Relaxed structures: R-3m PdCoO2(01-12) on Fm-3m ScS(100)

7 cells of PdCoO2(01-12) on 9 of ScS(100), with [4-1-3-1] along [01-3]; the film is strained by +2.0% and −1.2% in the plane and −0.2% along its normal. The learned potential PET-MAD placed the film on the substrate, for up to three pairs of terminations. DFT then relaxed up to 6 Å on each side of the interface, with the rest of the substrate held and the rest of the film rigid, and the same atoms of each slab alone.

The interface (35 Co, 70 O, 35 Pd, 45 S and 45 Sc atoms), relaxed in r2SCAN+rVV10:
230
Lattice="3.6805 7.3609 0 -14.7218 3.6805 0 0 0 38.4" pbc="T T F"
S -5.521 1.835 7.517
S -1.841 1.835 7.517
S -12.882 5.516 7.517
S -9.201 5.516 7.517
S -5.521 5.516 7.517
S -1.841 5.516 7.517
S 1.84 5.516 7.517
S -9.201 9.196 7.517
S -5.521 9.196 7.517
Sc -11.042 3.675 7.822
Sc -7.361 3.675 7.822
Sc -3.681 3.675 7.822
Sc 0 3.675 7.822
Sc -11.042 7.355 7.822
Sc -7.361 7.355 7.822
Sc -3.681 7.355 7.822
Sc 0 7.355 7.822
Sc -11.042 11.036 7.822
Sc -5.52 1.836 10.202
Sc -1.839 1.836 10.202
Sc -12.881 5.517 10.202
Sc -9.2 5.517 10.202
Sc -5.52 5.517 10.202
Sc -1.839 5.517 10.202
Sc 1.841 5.517 10.202
Sc -9.2 9.197 10.202
Sc -5.52 9.197 10.202
S -11.043 3.676 10.284
S -7.362 3.676 10.284
S -3.682 3.676 10.284
S -0.001 3.676 10.284
S -11.043 7.356 10.284
S -7.362 7.356 10.284
S -3.682 7.356 10.284
S -0.001 7.356 10.284
S 3.679 7.356 10.284
Sc 0 0 12.828
S -5.521 1.84 12.828
S -1.84 1.84 12.828
Sc -11.041 3.681 12.828
Sc -7.361 3.681 12.828
Sc -3.681 3.68 12.828
Sc 0 3.681 12.828
S -12.882 5.521 12.828
S -9.201 5.521 12.828
S -5.521 5.521 12.828
S -1.84 5.521 12.828
S 1.84 5.521 12.828
Sc -11.041 7.361 12.828
Sc -7.361 7.361 12.828
Sc -3.681 7.361 12.828
Sc 0 7.361 12.828
S -9.201 9.201 12.828
S -5.521 9.201 12.828
S -7.352 3.681 15.408
Sc -5.527 5.513 15.442
Sc 1.839 5.518 15.391
S -3.669 7.342 15.439
S -7.351 7.376 15.433
S 0 7.359 15.437
Sc -5.486 9.197 15.409
S -11.029 11.022 15.417
Sc -5.521 1.824 15.525
Sc -1.816 1.809 15.494
S -11.024 3.681 15.469
S -3.672 3.656 15.5
S -0.007 3.666 15.451
Sc -12.89 5.503 15.472
Sc -9.187 5.538 15.527
Sc -1.837 5.508 15.504
S -11.037 7.359 15.468
Sc -9.19 9.205 15.502
S 1.752 5.516 17.849
S -5.625 5.503 17.907
S -5.297 9.294 17.905
S -12.933 5.508 17.971
S -9.253 5.646 18.045
S -5.527 1.779 18.058
S -1.707 1.759 18.064
S -1.842 5.515 18.056
S -9.169 9.212 18.073
Sc -3.751 3.686 18.575
Sc -11.205 7.462 18.593
Sc -0.033 3.677 18.662
Sc -10.965 3.696 18.784
Sc -3.742 7.246 18.845
Sc 0.126 7.444 19.032
Sc -7.632 3.905 19.1
Sc -6.983 7.749 19.105
Sc -11.058 10.781 19.214
O -5.418 6.974 20.29
O -12.215 7.38 20.328
O -6.633 9.492 20.32
O -3.379 1.614 20.423
O -4.333 4.222 20.375
O -11.157 4.765 20.414
O 1.397 6.467 20.388
Co -9.603 3.847 20.928
Co -3.842 5.978 20.889
Co -11.735 9.106 20.889
Co -1.79 0.785 21.047
Pd 0.639 3.095 21.011
Co -2.762 3.364 20.961
Pd -0.425 5.704 21.037
Co -10.643 6.476 20.996
Co -4.911 8.653 20.965
Pd -6.138 3.604 21.097
Pd -12.977 4.159 21.071
Pd -7.235 6.177 21.084
Pd -1.52 8.346 21.096
Pd -8.399 8.87 21.126
O 3.514 7.19 21.44
O -8.05 2.984 21.521
O -2.293 5.082 21.514
O -9.096 5.549 21.541
O -3.375 7.705 21.511
O -1.22 2.485 21.552
O -10.217 8.209 21.558
O -3.305 3.158 22.892
O -10.14 3.671 22.912
O 2.473 5.262 22.884
O -4.361 5.781 22.896
O -11.192 6.304 22.877
O 1.446 7.895 22.878
O -5.411 8.412 22.862
Co -1.706 2.275 23.389
Co -8.547 2.783 23.38
Pd 0.685 4.63 23.433
Co -2.765 4.894 23.367
Co -9.594 5.399 23.382
Pd -12.992 5.685 23.424
Co 3.023 6.986 23.37
Pd -0.378 7.256 23.398
Co -3.823 7.512 23.371
Pd -7.216 7.784 23.413
Co -10.666 8.04 23.382
Pd -5.098 2.523 23.451
Pd -11.941 3.056 23.451
Pd -6.145 5.152 23.46
O -0.11 1.368 23.899
O -6.948 1.887 23.899
O -1.163 4 23.903
O -7.999 4.513 23.908
O -2.218 6.627 23.896
O -9.056 7.145 23.898
O -10.11 9.775 23.899
O -2.151 2.081 25.211
O -8.985 2.604 25.209
O -3.201 4.711 25.205
O -10.039 5.237 25.211
O 2.582 6.815 25.192
O -4.254 7.339 25.206
O -11.09 7.864 25.216
Co -0.558 1.186 25.726
Pd -3.976 1.444 25.724
Co -1.61 3.815 25.726
Pd -5.028 4.073 25.724
Co -8.445 4.341 25.726
Pd -11.863 4.599 25.724
Pd 0.756 6.176 25.724
Co -2.661 6.444 25.726
Pd -6.08 6.702 25.724
Co -9.496 6.97 25.726
Pd -12.915 7.228 25.724
Co -3.713 9.073 25.726
Pd -7.131 9.331 25.724
Co -10.548 9.599 25.726
O -0.02 2.917 26.247
O -6.855 3.443 26.247
O -13.69 3.969 26.247
O -1.071 5.546 26.247
O -7.907 6.072 26.247
O -2.123 8.175 26.247
O -8.958 8.701 26.247
O -1.001 1.009 27.55
O -2.053 3.638 27.55
O -8.888 4.164 27.55
O -3.104 6.267 27.55
O -9.939 6.793 27.55
O -4.156 8.896 27.55
O -10.991 9.421 27.55
Pd -3.88 3.004 28.048
Pd -10.715 3.53 28.048
Pd 1.904 5.107 28.048
Pd -4.931 5.633 28.048
Pd -11.766 6.159 28.048
Pd 0.853 7.736 28.048
Pd -5.983 8.262 28.048
Co -0.466 2.74 28.08
Co -7.301 3.266 28.08
Co -14.136 3.791 28.08
Co -1.518 5.369 28.08
Co -8.353 5.894 28.08
Co -2.569 7.998 28.08
Co -9.404 8.523 28.08
O -5.709 2.37 28.573
O 0.074 4.473 28.573
O -6.761 4.999 28.573
O -13.596 5.525 28.573
O -0.977 7.102 28.573
O -7.812 7.628 28.573
O -8.864 10.257 28.573
O -0.878 2.576 29.943
O -7.713 3.102 29.943
O -1.929 5.205 29.943
O -8.765 5.731 29.943
O -2.981 7.834 29.943
O -9.816 8.36 29.943
O -10.868 10.989 29.943
Pd -2.762 1.93 30.345
Pd -9.597 2.456 30.345
Pd -3.813 4.559 30.345
Pd -10.649 5.085 30.345
Pd 1.97 6.662 30.345
Pd -4.865 7.188 30.345
Pd -11.7 7.714 30.345
Co 0.793 1.709 30.375
Co -6.042 2.235 30.375
Co -0.259 4.338 30.375
Co -7.094 4.864 30.375
Co -1.31 6.967 30.375
Co -8.146 7.493 30.375
Co -9.197 10.122 30.375
O -4.543 1.304 30.904
O 1.241 3.407 30.904
O -5.595 3.933 30.904
O -12.43 4.459 30.904
O 0.189 6.036 30.904
O -6.646 6.562 30.904
O -7.698 9.191 30.904

The strained slab of R-3m PdCoO2(01-12) alone (35 Co, 70 O and 35 Pd atoms), relaxed in r2SCAN+rVV10:
140
Lattice="3.6805 7.3609 0 -14.7218 3.6805 0 0 0 24" pbc="T T F"
O -3.37 1.595 6.837
O -4.422 4.224 6.837
O -11.257 4.75 6.837
O 1.362 6.327 6.837
O -5.474 6.853 6.837
O -12.309 7.379 6.837
O -6.525 9.482 6.837
Co -1.863 0.668 7.359
Pd 0.633 3.071 7.389
Co -2.914 3.297 7.359
Pd -6.203 3.596 7.389
Co -9.749 3.823 7.359
Pd -13.038 4.122 7.389
Pd -0.419 5.699 7.389
Co -3.966 5.926 7.359
Pd -7.254 6.225 7.389
Co -10.801 6.452 7.359
Pd -1.471 8.328 7.389
Co -5.017 8.555 7.359
Pd -8.306 8.854 7.389
Co -11.852 9.081 7.359
O -1.248 2.428 7.807
O -8.084 2.954 7.807
O -2.3 5.057 7.807
O -9.135 5.583 7.807
O 3.484 7.16 7.807
O -3.352 7.686 7.807
O -10.187 8.212 7.807
O -3.257 3.156 9.161
O -10.092 3.682 9.161
O 2.527 5.259 9.162
O -4.309 5.785 9.161
O -11.144 6.311 9.162
O 1.475 7.888 9.162
O -5.36 8.414 9.161
Co -1.663 2.261 9.65
Pd -5.082 2.522 9.677
Co -8.498 2.787 9.65
Pd -11.917 3.047 9.677
Pd 0.702 4.625 9.677
Co -2.714 4.89 9.65
Pd -6.133 5.151 9.677
Co -9.549 5.416 9.65
Pd -12.968 5.676 9.677
Co 3.069 6.993 9.65
Pd -0.35 7.254 9.677
Co -3.766 7.519 9.65
Pd -7.185 7.779 9.677
Co -10.601 8.045 9.65
O -0.071 1.365 10.175
O -6.907 1.891 10.175
O -1.123 3.994 10.175
O -7.958 4.519 10.175
O -2.175 6.623 10.175
O -9.01 7.148 10.175
O -10.061 9.777 10.175
O -2.108 2.082 11.486
O -8.943 2.607 11.486
O -3.159 4.71 11.486
O -9.995 5.236 11.486
O 2.624 6.814 11.486
O -4.211 7.339 11.486
O -11.046 7.865 11.486
Co -0.516 1.187 12.001
Pd -3.934 1.444 11.999
Co -1.568 3.816 12.001
Pd -4.986 4.073 11.999
Co -8.403 4.341 12.001
Pd -11.821 4.599 11.999
Pd 0.798 6.176 11.999
Co -2.619 6.444 12.001
Pd -6.038 6.702 11.999
Co -9.454 6.97 12.001
Pd -12.873 7.228 11.999
Co -3.671 9.073 12.001
Pd -7.089 9.331 11.999
Co -10.506 9.599 12.001
O 0.022 2.918 12.522
O -6.813 3.443 12.522
O -13.648 3.969 12.522
O -1.029 5.547 12.522
O -7.864 6.072 12.522
O -2.081 8.175 12.522
O -8.916 8.701 12.522
O -0.959 1.009 13.825
O -2.01 3.638 13.825
O -8.846 4.164 13.825
O -3.062 6.267 13.825
O -9.897 6.793 13.825
O -4.114 8.896 13.825
O -10.949 9.422 13.825
Pd -3.837 3.005 14.323
Pd -10.673 3.53 14.323
Pd 1.946 5.108 14.323
Pd -4.889 5.633 14.323
Pd -11.724 6.159 14.323
Pd 0.895 7.737 14.323
Pd -5.941 8.262 14.323
Co -0.424 2.74 14.355
Co -7.259 3.266 14.355
Co -14.094 3.792 14.355
Co -1.476 5.369 14.355
Co -8.311 5.895 14.355
Co -2.527 7.998 14.355
Co -9.362 8.524 14.355
O -5.667 2.37 14.849
O 0.116 4.474 14.849
O -6.719 4.999 14.849
O -13.554 5.525 14.849
O -0.935 7.103 14.849
O -7.771 7.628 14.849
O -8.822 10.257 14.849
O -0.836 2.577 16.218
O -7.671 3.102 16.218
O -14.506 3.628 16.218
O -1.887 5.205 16.218
O -8.723 5.731 16.218
O -2.939 7.834 16.218
O -9.774 8.36 16.218
Co 0.835 1.71 16.65
Pd -2.72 1.93 16.62
Co -6 2.235 16.65
Pd -9.555 2.456 16.62
Co -0.217 4.338 16.65
Pd -3.771 4.559 16.62
Co -7.052 4.864 16.65
Pd -10.607 5.085 16.62
Pd 2.012 6.662 16.62
Co -1.268 6.967 16.65
Pd -4.823 7.188 16.62
Co -8.104 7.493 16.65
Pd -11.658 7.714 16.62
Co -9.155 10.122 16.65
O -4.501 1.304 17.179
O 1.283 3.407 17.179
O -5.553 3.933 17.179
O -12.388 4.459 17.179
O 0.231 6.036 17.179
O -6.604 6.562 17.179
O -7.656 9.191 17.179
